Relaxed point defects in Li3InGeSe5 (Pna21)

Each is one defect in a periodic cell, named by the atoms that it adds and removes. Nearby atoms may have rearranged, and its site needn't be the most stable one. Unless it was free, the lattice is the bulk crystal's, which may come from another functional.

Se in place of one Li atom (Ge8In8Li23Se41, charge -1), loosely relaxed in r2SCAN:
80
Lattice="-7.1865 0 6.682 -7.1865 0 -6.682 0 -20.7201 0" pbc="T T T"
Se -5.962 -20.367 -4.322
Se -5.994 -8.33 -4.308
Se -5.989 -3.992 -4.206
Se -9.786 -18.572 -4.079
Se -5.921 -16.567 -4.054
Se -6.209 -12.426 -4.145
Se -9.618 -10.53 -4.119
Se -9.539 -14.395 -4.048
Se -9.571 -6.288 -4.01
Li -8.394 -20.678 -3.474
Li -4.773 -1.749 -3.522
Ge -4.795 -18.621 -3.43
Ge -8.406 -12.373 -3.402
In -4.868 -6.164 -3.393
Li -8.401 -16.616 -3.308
Li -4.838 -14.385 -3.309
Li -4.867 -10.426 -3.292
Li -8.347 -8.472 -3.288
In -8.434 -4.043 -3.317
Se -11.131 -3.004 -1.12
Se -12.205 -18.804 -1.012
Se -4.747 -18.627 -0.992
Se -8.424 -12.362 -0.973
Se -1.241 -12.351 -0.968
Se -4.61 -1.986 -0.951
Se -8.374 -0.185 -0.894
Se -8.417 -16.712 -0.76
Se -1.208 -16.652 -0.763
Se -11.985 -14.381 -0.762
Se -4.829 -14.359 -0.765
Se -11.969 -10.161 -0.783
Se -4.817 -10.164 -0.761
Se -1.024 -8.265 -0.808
Se -8.2 -8.22 -0.771
Se -13.102 -1.582 -0.789
Se -1.165 -0.186 -0.768
Se -12.12 -6.277 -0.664
Se -4.774 -6.343 -0.75
Se -7.966 -4.134 -0.704
Se -1.499 -4.142 -0.749
Li -5.94 -20.709 -0.118
Ge -13.195 -8.329 -0.059
Ge -5.996 -8.29 -0.056
Li -9.517 -6.133 -0.062
Li -13.408 -3.966 -0.051
Ge -9.213 -2.173 -0.077
Ge -2.445 -2.005 -0.121
Li -9.806 -18.942 -0.001
In -13.084 -16.608 -0.004
In -5.945 -16.572 0.011
In -9.521 -14.515 -0.004
In -2.363 -14.494 -0.004
Li -13.231 -12.227 0.012
Li -6.065 -12.222 0.034
Li -9.541 -10.237 0.033
Li -2.378 -10.246 0.029
Li -2.398 -18.805 0.097
Li -2.366 -6.371 0.141
Li -5.582 -4.029 0.065
Se -9.487 -1.972 2.306
Se -2.543 -2.044 2.303
Se -6.048 -20.367 2.374
Se -5.968 -8.294 2.375
Se -9.774 -18.541 2.51
Se -9.597 -6.295 2.485
Se -5.919 -16.551 2.629
Se -9.531 -14.397 2.635
Se -6.214 -12.421 2.552
Se -9.624 -10.529 2.562
Se -5.999 -3.999 2.582
Ge -4.826 -18.614 3.284
Ge -8.414 -12.367 3.287
Li -8.362 -8.434 3.339
In -8.468 -4.131 3.334
Li -8.403 -20.53 3.377
Li -8.405 -16.619 3.378
Li -4.833 -14.369 3.385
Li -4.868 -10.417 3.374
In -4.867 -6.156 3.391
Li -5.054 -1.685 3.526

Se in place of one Li atom (Ge8In8Li23Se41, charge -3), relaxed in r2SCAN:
80
Lattice="-7.1865 0 6.682 -7.1865 0 -6.682 0 -20.7201 0" pbc="T T T"
Se -9.394 -10.609 -4.465
Se -9.564 -2.051 -4.298
Se -6.033 -20.59 -4.065
Se -9.813 -18.655 -4.131
Se -6.008 -16.729 -4.102
Se -9.587 -14.461 -4.109
Se -6.155 -12.578 -4.101
Se -9.565 -6.361 -4.105
Se -5.946 -4.008 -4.081
Se -6.132 -8.327 -3.925
Ge -8.361 -12.426 -3.501
Ge -4.855 -18.706 -3.4
Li -4.856 -14.542 -3.375
Li -8.473 -20.659 -3.273
Li -8.483 -16.637 -3.333
Li -4.913 -10.435 -3.268
In -4.892 -6.281 -3.254
In -8.405 -4.216 -3.348
Li -4.726 -1.919 -3.296
Li -8.469 -8.557 -3.119
Se -11.423 -9.803 -1.748
Se -12.021 -18.756 -0.99
Se -4.857 -18.701 -0.963
Se -8.507 -12.399 -1.044
Se -1.024 -8.218 -0.909
Se -1.281 -16.773 -0.781
Se -8.441 -16.693 -0.782
Se -4.837 -14.424 -0.84
Se -4.578 -2.091 -0.776
Se -11.742 -1.937 -0.789
Se -1.188 -0.204 -0.759
Se -12.137 -14.348 -0.707
Se -4.809 -10.18 -0.691
Se -11.946 -5.909 -0.686
Se -1.243 -4.082 -0.68
Se -8.383 -4.012 -0.706
Se -8.342 -0.159 -0.745
Se -8.289 -8.353 -0.629
Se -4.845 -6.227 -0.628
Li -2.19 -10.302 -0.344
In -13.159 -16.585 -0.092
In -9.655 -14.491 -0.057
In -2.356 -14.495 -0.06
Li -6.152 -12.233 -0.146
Li -2.491 -18.883 0.031
Li -9.653 -18.839 0.017
In -5.989 -16.55 0.01
Se -12.402 -11.039 0.048
Ge -13.071 -8.491 -0.005
Ge -6.032 -8.273 -0.049
Li -2.346 -6.413 0.033
Li -9.585 -6.252 -0.024
Li -13.095 -3.913 0.03
Ge -2.374 -2.079 -0.039
Ge -9.55 -2.024 -0.044
Li -5.922 -0.103 0.039
Li -9.795 -10.424 0.083
Li -5.929 -4.065 0.067
Li -13.156 -0.065 0.103
Se -6.28 -12.689 2.336
Se -5.912 -8.307 2.358
Se -9.55 -2.034 2.382
Se -9.833 -18.668 2.545
Se -9.617 -6.326 2.548
Se -6.034 -20.565 2.559
Se -9.588 -14.513 2.566
Se -5.989 -4.037 2.568
Se -5.96 -16.673 2.651
Se -9.575 -10.62 2.65
Li -4.751 -10.639 2.662
Ge -4.834 -18.718 3.276
Ge -8.411 -12.502 3.279
In -8.426 -4.218 3.349
Li -8.463 -20.655 3.392
Li -8.488 -16.673 3.362
Li -8.28 -8.501 3.355
Li -4.764 -1.937 3.365
Li -4.853 -14.411 3.451
In -4.814 -6.212 3.521
Se -8.178 -12.554 5.662

Se in place of one Li atom (Ge8In8Li23Se41, charge -2, atomic moments summing to 0.7 μB), loosely relaxed in r2SCAN:
80
Lattice="-7.1865 0 6.682 -7.1865 0 -6.682 0 -20.7201 0" pbc="T T T"
Se -9.457 -10.576 -4.398
Se -9.567 -2.039 -4.295
Se -6.035 -20.558 -4.088
Se -9.823 -18.65 -4.144
Se -6.004 -16.707 -4.086
Se -9.586 -14.447 -4.113
Se -6.187 -12.519 -4.12
Se -6.022 -8.273 -4.096
Se -9.56 -6.349 -4.073
Se -5.953 -3.98 -4.075
Ge -8.405 -12.411 -3.49
Ge -4.851 -18.688 -3.398
Li -4.853 -14.501 -3.396
Li -8.474 -20.643 -3.285
Li -8.492 -16.64 -3.341
Li -4.881 -10.423 -3.3
In -4.858 -6.218 -3.267
In -8.409 -4.185 -3.335
Li -4.727 -1.878 -3.293
Li -8.378 -8.54 -3.201
Se -11.508 -9.709 -1.637
Se -12.026 -18.742 -0.988
Se -4.853 -18.693 -0.969
Se -8.521 -12.391 -1.048
Se -4.828 -14.401 -0.855
Se -1.004 -8.255 -0.89
Se -1.272 -16.77 -0.777
Se -8.426 -16.706 -0.794
Se -4.584 -2.108 -0.775
Se -11.75 -2.021 -0.789
Se -8.355 -0.186 -0.759
Se -1.186 -0.222 -0.771
Se -12.09 -14.386 -0.708
Se -4.796 -10.171 -0.74
Se -8.249 -8.354 -0.688
Se -1.253 -4.087 -0.679
Se -8.41 -4.046 -0.692
Se -4.839 -6.251 -0.648
Se -12.033 -6.086 -0.639
Li -2.194 -10.364 -0.283
In -13.158 -16.588 -0.067
In -9.622 -14.518 -0.053
In -2.361 -14.501 -0.066
Li -6.151 -12.221 -0.149
Ge -6.01 -8.292 -0.058
Li -9.652 -18.851 0.008
Li -2.482 -18.893 0.018
In -5.969 -16.536 -0.007
Ge -13.127 -8.503 -0.046
Li -9.595 -6.29 -0.007
Li -13.112 -3.981 0.05
Ge -2.384 -2.077 -0.037
Ge -9.557 -2.04 -0.037
Li -5.927 -0.107 0.027
Li -9.784 -10.406 0.109
Li -2.333 -6.391 0.059
Li -5.933 -4.08 0.079
Li -13.142 -0.092 0.072
Se -12.511 -11.009 0.199
Se -6.26 -12.683 2.331
Se -5.913 -8.324 2.344
Se -9.547 -2.038 2.39
Se -6.043 -20.551 2.549
Se -9.837 -18.646 2.536
Se -5.955 -16.673 2.633
Se -9.581 -14.505 2.578
Se -9.585 -6.325 2.568
Se -5.964 -4.054 2.598
Se -9.56 -10.617 2.658
Li -4.794 -10.634 2.734
Ge -4.837 -18.711 3.274
Ge -8.392 -12.507 3.263
Li -8.27 -8.512 3.332
Li -8.472 -20.638 3.384
Li -8.472 -16.668 3.366
Li -4.853 -14.431 3.447
In -8.414 -4.201 3.356
Li -4.766 -1.907 3.362
In -4.821 -6.238 3.512
Se -8.185 -12.576 5.645

Se in place of one Ge atom (Ge7In8Li24Se41, charge +2), relaxed in r2SCAN:
80
Lattice="-7.1865 0 6.682 -7.1865 0 -6.682 0 -20.7201 0" pbc="T T T"
Se -9.583 -2.01 -4.352
Se -5.878 -8.306 -4.32
Se -9.83 -18.606 -4.16
Se -6.22 -12.489 -4.199
Se -5.984 -3.971 -4.183
Se -6.05 -20.537 -4.129
Se -5.993 -16.678 -4.07
Se -9.586 -14.409 -4.075
Se -9.573 -10.533 -4.091
Se -9.521 -6.347 -4.084
Ge -4.836 -18.683 -3.418
Ge -8.405 -12.432 -3.426
Li -4.876 -10.507 -3.42
Li -8.249 -8.492 -3.43
In -4.791 -6.103 -3.449
In -8.433 -4.103 -3.369
Li -4.694 -1.854 -3.442
Li -8.475 -20.594 -3.335
Li -8.479 -16.636 -3.333
Li -4.893 -14.472 -3.338
Se -12.044 -18.72 -1.001
Se -4.854 -18.749 -0.992
Se -8.422 -12.414 -1.004
Se -1.314 -12.355 -1.001
Se -11.954 -10.044 -0.873
Se -4.494 -2.316 -0.94
Se -8.443 -16.719 -0.795
Se -1.243 -16.694 -0.795
Se -12.032 -14.387 -0.786
Se -4.841 -14.433 -0.803
Se -4.733 -10.14 -0.766
Se -8.115 -8.339 -0.8
Se -0.968 -8.155 -0.777
Se -4.821 -6.035 -0.788
Se -11.743 -2.047 -0.828
Se -8.306 -0.194 -0.788
Se -1.212 -0.187 -0.797
Se -8.447 -4.053 -0.746
Se -1.155 -4.069 -0.717
Se -11.961 -6.226 -0.649
Li -13.265 -12.215 -0.059
Ge -13.143 -8.22 -0.05
Ge -2.325 -2.079 -0.083
Ge -9.551 -2.009 -0.088
Li -9.665 -18.873 -0.018
Li -2.486 -18.829 -0.002
In -13.152 -16.588 -0.02
In -5.985 -16.623 -0.013
In -9.571 -14.548 -0.026
In -2.382 -14.531 -0.02
Li -6.099 -12.358 0.016
Se -5.92 -8.29 -0.011
Li -9.479 -6.25 0.043
Li -13.075 -3.998 -0.024
Li -5.855 -0.229 -0.038
Li -13.136 -0.097 0.007
Li -9.559 -10.391 0.05
Li -2.193 -10.203 0.094
Li -2.338 -6.193 0.059
Li -6.065 -3.985 0.112
Se -9.507 -2.009 2.336
Se -6.044 -20.525 2.49
Se -9.832 -18.613 2.512
Se -6.262 -12.534 2.512
Se -5.991 -16.675 2.611
Se -9.603 -14.423 2.609
Se -9.622 -10.535 2.557
Se -5.9 -8.449 2.598
Se -9.505 -6.329 2.567
Se -5.935 -4.06 2.596
Li -8.45 -20.583 3.34
Ge -4.841 -18.684 3.253
Li -8.481 -16.64 3.346
Ge -8.458 -12.427 3.26
Li -4.799 -10.667 3.301
In -8.412 -4.12 3.343
Li -4.754 -1.843 3.332
Li -4.887 -14.489 3.371
Li -8.368 -8.498 3.4
In -4.774 -6.2 3.415

Se in place of one Ge atom (Ge7In8Li24Se41, charge +1, atomic moments summing to 0.7 μB), relaxed in r2SCAN:
80
Lattice="-7.1865 0 6.682 -7.1865 0 -6.682 0 -20.7201 0" pbc="T T T"
Se -9.565 -2.003 -4.357
Se -5.89 -8.297 -4.306
Se -6.033 -20.532 -4.152
Se -9.824 -18.601 -4.174
Se -6.221 -12.484 -4.17
Se -5.975 -3.959 -4.192
Se -5.988 -16.673 -4.078
Se -9.578 -14.416 -4.074
Se -9.593 -10.541 -4.11
Se -9.531 -6.341 -4.091
In -4.785 -6.097 -3.453
Ge -4.834 -18.688 -3.432
Ge -8.414 -12.421 -3.425
Li -4.872 -10.485 -3.412
Li -8.267 -8.496 -3.423
In -8.423 -4.105 -3.374
Li -4.706 -1.83 -3.394
Li -8.461 -20.591 -3.343
Li -8.475 -16.646 -3.335
Li -4.89 -14.471 -3.336
Se -12.032 -18.72 -1.01
Se -4.842 -18.731 -1.006
Se -8.434 -12.405 -0.998
Se -1.292 -12.367 -0.992
Se -4.53 -2.228 -0.891
Se -8.436 -16.714 -0.799
Se -1.242 -16.699 -0.802
Se -12.031 -14.393 -0.789
Se -4.838 -14.423 -0.798
Se -4.765 -10.169 -0.798
Se -11.966 -10.125 -0.797
Se -8.137 -8.339 -0.827
Se -4.781 -6.06 -0.819
Se -11.751 -2.064 -0.828
Se -8.335 -0.198 -0.823
Se -1.202 -0.185 -0.829
Se -0.97 -8.18 -0.749
Se -11.958 -6.267 -0.66
Se -8.433 -4.053 -0.748
Se -1.168 -4.049 -0.724
Ge -9.557 -2.014 -0.093
Ge -2.35 -2.049 -0.095
Li -9.659 -18.885 -0.014
Li -2.479 -18.853 -0.001
In -13.149 -16.597 -0.024
In -5.973 -16.619 -0.018
In -9.567 -14.542 -0.023
In -2.376 -14.532 -0.021
Li -6.094 -12.325 0.014
Li -13.268 -12.231 -0.02
Ge -13.135 -8.267 -0.041
Se -5.934 -8.299 -0.018
Li -9.463 -6.265 0.027
Li -2.322 -6.191 0.049
Li -13.072 -4.025 -0.031
Li -5.904 -0.175 -0.031
Li -13.147 -0.092 0.012
Li -9.56 -10.36 0.057
Li -2.25 -10.219 0.068
Li -6.017 -4.001 0.083
Se -9.524 -2.012 2.333
Se -6.021 -20.541 2.5
Se -9.83 -18.603 2.499
Se -6.244 -12.516 2.521
Se -5.99 -16.682 2.605
Se -9.59 -14.419 2.611
Se -9.612 -10.534 2.57
Se -5.944 -8.448 2.637
Se -9.495 -6.324 2.551
Se -5.923 -4.057 2.587
Ge -4.832 -18.698 3.246
Li -8.447 -20.588 3.324
Li -8.481 -16.647 3.343
Ge -8.441 -12.417 3.267
In -8.399 -4.115 3.336
Li -4.737 -1.842 3.345
Li -4.886 -14.489 3.361
Li -4.807 -10.621 3.372
Li -8.38 -8.489 3.437
In -4.793 -6.222 3.403

Se in place of one In atom (Ge8In7Li24Se41, charge +1), loosely relaxed in r2SCAN:
80
Lattice="-7.1865 0 6.682 -7.1865 0 -6.682 0 -20.7201 0" pbc="T T T"
Se -5.959 -8.349 -4.343
Se -9.549 -2.021 -4.338
Se -6.021 -20.535 -4.169
Se -9.613 -10.566 -4.154
Se -9.798 -18.582 -4.132
Se -5.965 -16.647 -4.137
Se -6.207 -12.494 -4.147
Se -9.552 -6.337 -4.138
Se -5.956 -4.032 -4.13
Se -9.554 -14.434 -4.047
Ge -4.83 -18.673 -3.559
Li -8.413 -16.631 -3.388
Li -4.881 -14.47 -3.393
Ge -8.407 -12.39 -3.428
In -4.829 -6.225 -3.364
In -8.421 -4.155 -3.362
Li -8.467 -20.632 -3.348
Li -4.866 -10.455 -3.333
Li -8.324 -8.49 -3.346
Li -4.713 -1.891 -3.348
Se -4.908 -18.662 -1.093
Se -1.31 -12.384 -0.985
Se -8.423 -12.349 -0.995
Se -11.935 -18.703 -0.947
Se -1.257 -16.731 -0.789
Se -8.298 -16.638 -0.784
Se -4.867 -14.476 -0.79
Se -11.988 -14.386 -0.787
Se -11.972 -10.18 -0.801
Se -4.765 -10.171 -0.809
Se -8.161 -8.25 -0.831
Se -0.977 -8.239 -0.835
Se -11.744 -2.128 -0.826
Se -4.566 -2.057 -0.822
Se -8.332 -0.23 -0.834
Se -1.186 -0.16 -0.785
Se -12.004 -6.309 -0.734
Se -4.817 -6.307 -0.733
Se -8.405 -4.075 -0.731
Se -1.232 -4.04 -0.739
In -13.138 -16.586 -0.088
Ge -13.157 -8.319 -0.085
Ge -5.968 -8.319 -0.083
Ge -9.547 -2.064 -0.085
Ge -2.367 -2.028 -0.077
Li -9.56 -18.945 0.018
Li -2.498 -18.887 0.045
Se -5.924 -16.586 0.016
In -2.311 -14.538 0.025
In -9.539 -14.42 0.032
Li -13.272 -12.199 0.009
Li -6.098 -12.143 0.045
Li -9.545 -10.213 0
Li -2.348 -10.201 0.009
Li -9.513 -6.286 0.009
Li -2.324 -6.271 0.007
Li -13.106 -4.095 0.013
Li -5.905 -4.067 -0.004
Li -13.11 -0.139 -0.041
Li -5.956 -0.141 0.068
Se -5.953 -8.353 2.34
Se -9.536 -2.011 2.338
Se -9.793 -18.604 2.515
Se -6.224 -12.48 2.543
Se -9.622 -10.564 2.528
Se -9.553 -6.335 2.547
Se -5.957 -4.031 2.542
Se -6.012 -20.503 2.575
Se -9.561 -14.437 2.642
Se -5.964 -16.636 2.812
Ge -4.797 -18.686 3.316
Ge -8.426 -12.391 3.261
Li -8.323 -8.491 3.332
In -4.829 -6.22 3.316
In -8.42 -4.151 3.311
Li -4.729 -1.887 3.34
Li -8.452 -20.635 3.377
Li -8.484 -16.641 3.37
Li -4.839 -14.394 3.37
Li -4.861 -10.456 3.361

Li in place of one Se atom (Ge8In8Li25Se39, charge +1), relaxed in r2SCAN:
80
Lattice="-7.1865 0 6.682 -7.1865 0 -6.682 0 -20.7201 0" pbc="T T T"
Se -6.007 -8.355 -4.323
Se -9.598 -2.018 -4.3
Se -6.064 -20.552 -4.115
Se -9.864 -18.651 -4.131
Se -9.526 -10.588 -4.065
Se -9.614 -6.326 -4.119
Se -6.022 -4.039 -4.105
Se -6.073 -16.707 -4.01
Se -9.523 -14.378 -3.985
Ge -8.031 -12.363 -3.464
Ge -4.875 -18.72 -3.376
Li -8.396 -8.475 -3.384
Li -8.493 -20.633 -3.284
Li -8.58 -16.652 -3.343
In -4.877 -6.196 -3.335
In -8.487 -4.139 -3.319
Li -4.777 -1.883 -3.303
Li -4.695 -14.819 -3.129
Li -4.728 -10.167 -3.112
Se -12.063 -18.685 -0.952
Se -4.837 -18.745 -0.95
Se -8.52 -12.39 -0.89
Se -1.437 -12.349 -0.95
Se -8.124 -8.067 -0.886
Se -8.418 -16.832 -0.787
Se -1.29 -16.658 -0.754
Se -11.894 -10.183 -0.797
Se -0.977 -8.325 -0.846
Se -11.786 -2.132 -0.796
Se -4.599 -2.134 -0.791
Se -8.389 -0.205 -0.764
Se -1.2 -0.217 -0.777
Se -4.912 -14.38 -0.697
Se -4.855 -10.215 -0.659
Se -12.037 -6.339 -0.706
Se -4.756 -6.316 -0.703
Se -8.438 -4.06 -0.693
Se -1.249 -4.069 -0.697
Se -12.014 -14.35 -0.574
Li -9.358 -10.071 -0.168
In -9.439 -14.631 -0.084
Ge -13.173 -8.348 -0.059
Li -2.463 -18.887 0.035
In -5.962 -16.636 0.042
Ge -5.977 -8.267 -0.047
Li -2.275 -6.309 0.024
Li -13.137 -4.092 0.039
Li -5.933 -4.108 0.034
Ge -2.407 -2.052 -0.041
Ge -9.593 -2.046 -0.047
Li -13.143 -0.133 0.035
Li -9.718 -18.94 0.06
In -13.213 -16.597 0.052
In -2.446 -14.528 0.138
Li -9.56 -6.222 0.063
Li -5.962 -0.149 0.06
Li -6.187 -12.245 0.196
Li -2.405 -10.187 0.163
Li -11.036 -12.089 0.743
Se -9.722 -10.644 2.431
Se -6.038 -8.312 2.368
Se -9.601 -2.019 2.379
Se -6.096 -20.512 2.58
Se -9.874 -18.582 2.551
Se -9.571 -14.473 2.6
Se -9.603 -6.329 2.581
Se -6.009 -4.011 2.575
Se -5.981 -16.643 2.667
Se -6.257 -12.443 2.76
Ge -4.867 -18.695 3.298
Ge -8.526 -12.456 3.337
Li -4.737 -10.336 3.268
Li -8.411 -8.494 3.303
In -4.885 -6.188 3.338
Li -8.527 -20.604 3.388
Li -8.454 -16.688 3.406
In -8.47 -4.129 3.363
Li -4.783 -1.841 3.374
Li -4.787 -14.482 3.464
Li -6.135 -12.218 5.331

Li in place of one Se atom (Ge8In8Li25Se39, charge +3), loosely relaxed in r2SCAN:
80
Lattice="-7.1865 0 6.682 -7.1865 0 -6.682 0 -20.7201 0" pbc="T T T"
Se -6.192 -8.284 -4.369
Se -6.323 -12.684 -4.293
Se -9.673 -10.629 -4.251
Se -9.524 -1.973 -4.299
Se -9.753 -18.587 -4.174
Se -5.964 -16.639 -4.168
Se -6.041 -20.552 -4.06
Se -9.668 -14.49 -4.121
Se -9.568 -6.437 -4.053
Li -5.089 -10.608 -3.786
Ge -4.881 -18.603 -3.458
Ge -8.497 -12.494 -3.516
Li -4.844 -14.479 -3.359
Li -8.445 -16.597 -3.336
Li -8.45 -20.513 -3.224
Li -8.428 -8.714 -3.185
In -9.086 -4.167 -3.153
In -4.28 -7.546 -2.82
Li -3.631 -0.213 -2.346
Se -4.576 -9.719 -1.202
Se -8.446 -12.372 -1.096
Se -1.218 -12.436 -1.067
Li -13.148 -4.101 -1.075
Se -11.996 -18.699 -1.015
Se -4.882 -18.698 -1.033
Se -4.608 -2.174 -0.965
Se -1.226 -16.725 -0.862
Se -12 -14.361 -0.908
Se -4.807 -14.429 -0.853
Se -8.435 -16.715 -0.802
Se -11.951 -10.163 -0.775
Se -0.996 -8.243 -0.849
Se -1.342 -0.254 -0.843
Se -8.183 -8.308 -0.725
Se -12.018 -6.327 -0.69
Se -4.932 -6.155 -0.678
Se -8.496 -4.105 -0.656
Se -8.377 -0.218 -0.718
Se -1.295 -4.169 -0.579
Se -11.827 -2.058 -0.503
Li -6.07 -12.314 -0.184
In -13.135 -16.525 -0.144
In -2.347 -14.551 -0.056
In -9.554 -14.499 -0.094
Li -13.248 -12.268 -0.081
Li -2.24 -10.313 -0.063
Ge -13.188 -8.346 -0.079
Ge -2.464 -2.14 -0.077
Li -13.281 -20.627 0.034
Li -2.501 -18.772 0.009
In -5.993 -16.545 -0.011
Ge -5.993 -8.21 -0.021
Ge -9.539 -2.035 0.042
Li -5.919 -0.126 -0.007
Li -9.654 -18.83 0.052
Li -9.53 -10.326 0.07
Li -9.591 -6.405 0.062
Li -2.444 -6.376 0.108
Li -5.98 -3.943 0.187
Li -12.022 -1.985 2.115
Se -5.828 -8.576 2.338
Se -6.304 -12.445 2.353
Se -5.856 -20.58 2.501
Se -9.59 -14.451 2.534
Se -9.503 -2.12 2.467
Se -9.834 -18.799 2.594
Se -5.992 -16.721 2.599
Se -9.699 -10.564 2.568
Se -9.473 -6.579 2.584
Se -6.003 -4.128 2.811
Ge -4.754 -18.669 3.25
Li -4.968 -14.426 3.234
Ge -8.469 -12.442 3.205
Li -8.188 -20.702 3.271
Li -8.504 -16.699 3.281
Li -8.151 -8.71 3.336
Li -4.799 -10.725 3.433
In -4.891 -6.443 3.375
In -8.561 -4.354 3.477
Li -4.732 -1.796 3.569

Li in place of one Se atom (Ge8In8Li25Se39, charge -1), relaxed in r2SCAN:
80
Lattice="-7.1865 0 6.682 -7.1865 0 -6.682 0 -20.7201 0" pbc="T T T"
Li -7.903 -8.396 -4.634
Se -9.544 -2.07 -4.331
Se -9.749 -18.579 -4.163
Se -6.121 -12.18 -4.225
Se -9.541 -10.41 -4.226
Se -5.972 -20.516 -4.148
Se -5.904 -16.631 -4.094
Se -9.437 -14.3 -4.132
Se -9.556 -6.364 -4.12
Se -5.893 -4.257 -4.08
Ge -8.324 -12.245 -3.48
Ge -4.767 -18.678 -3.43
Li -4.891 -14.289 -3.421
In -8.32 -4.19 -3.385
Li -4.761 -2.02 -3.406
Li -8.434 -20.656 -3.345
Li -8.407 -16.587 -3.349
Li -4.849 -10.075 -3.322
In -5.264 -6.904 -3.331
Li -10.194 -8.511 -2.318
Se -8.291 -12.35 -1.057
Se -11.675 -10.275 -1.091
Se -11.972 -18.722 -1.012
Se -4.794 -18.691 -1
Se -1.125 -12.345 -1.046
Se -11.785 -6.422 -0.851
Se -1.176 -16.675 -0.816
Se -8.358 -16.648 -0.797
Se -11.957 -14.392 -0.824
Se -4.74 -14.368 -0.849
Se -4.734 -10.105 -0.788
Se -8.074 -8.186 -0.813
Se -11.741 -2.17 -0.799
Se -4.52 -2.119 -0.843
Se -8.355 -0.198 -0.804
Se -1.139 -0.206 -0.786
Se -8.365 -4.053 -0.734
Se -1.159 -4.073 -0.722
Se -0.736 -8.29 -0.588
Se -4.754 -6.271 -0.597
In -2.267 -14.458 -0.082
In -9.482 -14.436 -0.069
Li -5.943 -12.18 -0.097
Li -13.062 -12.135 -0.127
Li -2.292 -10.196 -0.131
Ge -9.534 -2.074 -0.075
Ge -2.328 -2.083 -0.076
Li -9.592 -18.854 0
Li -2.41 -18.87 -0.005
In -13.077 -16.587 -0.044
In -5.881 -16.543 -0.04
Li -9.375 -10.244 0.035
Ge -5.896 -8.23 0.01
Li -2.269 -6.336 -0.017
Li -5.879 -4.097 0.005
Li -13.078 -0.165 0.001
Li -5.905 -0.142 -0.027
Li -12.957 -4.267 0.068
Ge -12.763 -8.493 0.219
Li -9.408 -6.262 0.164
Se -9.533 -2.043 2.347
Se -6.244 -12.573 2.381
Se -5.937 -8.358 2.421
Se -5.97 -20.513 2.515
Se -9.749 -18.594 2.526
Se -6.068 -3.982 2.541
Se -5.895 -16.629 2.592
Se -9.587 -14.36 2.564
Se -9.537 -10.449 2.566
Se -9.708 -6.432 2.661
Li -4.871 -10.585 3.14
Ge -4.77 -18.676 3.236
Ge -8.404 -12.355 3.213
Li -8.424 -16.578 3.31
Li -4.775 -14.411 3.325
In -4.877 -6.123 3.265
In -8.56 -4.283 3.324
Li -8.42 -20.659 3.363
Li -4.733 -1.909 3.363
Li -8.294 -8.368 3.562

Li in place of one Se atom (Ge8In8Li25Se39, charge -3), loosely relaxed in r2SCAN:
80
Lattice="-7.1865 0 6.682 -7.1865 0 -6.682 0 -20.7201 0" pbc="T T T"
Se -5.862 -8.095 -4.333
Se -6.191 -16.164 -4.225
Se -6.258 -12.24 -4.17
Se -9.647 -14.342 -4.125
Se -9.669 -10.485 -4.127
Se -9.445 -6.324 -4.125
Se -9.782 -18.618 -3.994
Se -6.074 -0.518 -3.968
In -7.777 -4.032 -3.793
In -4.775 -5.528 -3.6
Ge -8.46 -12.334 -3.46
Ge -5.261 -18.813 -3.438
Li -4.951 -14.241 -3.371
Li -8.238 -8.434 -3.422
Li -8.493 -16.523 -3.329
Li -4.899 -10.229 -3.325
Li -8.477 -0.134 -3.316
Li -3.82 -0.505 -2.687
Li -13.086 -4.194 -1.102
Se -8.443 -12.408 -1.02
Se -1.292 -12.439 -1.019
Se -12.156 -18.671 -0.887
Se -1.352 -16.74 -0.88
Se -12.032 -14.343 -0.935
Se -8.12 -8.368 -0.861
Se -8.324 -4.011 -0.877
Se -4.585 -2.24 -0.936
Se -4.859 -18.875 -0.772
Se -4.936 -14.498 -0.78
Se -11.986 -10.21 -0.76
Se -4.729 -10.224 -0.807
Se -0.932 -8.252 -0.829
Se -11.885 -6.394 -0.772
Se -4.847 -6.339 -0.784
Se -1.309 -0.259 -0.82
Se -8.498 -16.756 -0.742
Se -1.248 -4.14 -0.672
Se -8.441 -0.172 -0.711
Se -11.771 -2.161 -0.542
In -2.454 -14.571 -0.071
In -9.605 -14.532 -0.061
Ge -5.916 -8.332 -0.109
Li -9.313 -6.264 -0.072
In -5.997 -16.764 0.012
In -13.283 -16.438 -0.014
Li -13.272 -12.254 -0.015
Li -6.057 -12.248 -0.046
Li -9.54 -10.272 -0.006
Li -2.315 -10.222 0.013
Ge -13.128 -8.314 0.002
Ge -9.452 -2.144 -0.04
Ge -2.466 -2.121 0.003
Li -2.412 -6.368 0.071
Li -5.981 -0.255 0.082
Li -9.786 -18.932 0.181
Li -2.518 -18.896 0.151
Li -5.932 -4.169 0.15
Li -13.279 -0.159 0.22
Li -12.107 -2.653 2.08
Se -5.943 -8.427 2.337
Se -2.562 -2.113 2.349
Se -9.489 -2.187 2.424
Se -6.27 -12.505 2.486
Se -9.641 -10.592 2.523
Se -9.389 -6.51 2.453
Se -9.628 -14.47 2.581
Se -5.916 -20.65 2.651
Se -9.994 -18.962 2.661
Se -6.051 -16.761 2.659
Se -5.906 -4.108 2.783
Li -8.66 -16.914 3.245
Li -4.944 -14.503 3.241
Ge -8.47 -12.452 3.231
Li -8.308 -20.717 3.293
Li -8.274 -8.56 3.35
In -4.656 -6.382 3.262
Ge -4.819 -18.733 3.369
Li -4.899 -10.506 3.391
In -8.431 -4.381 3.364
Li -4.73 -1.942 3.582
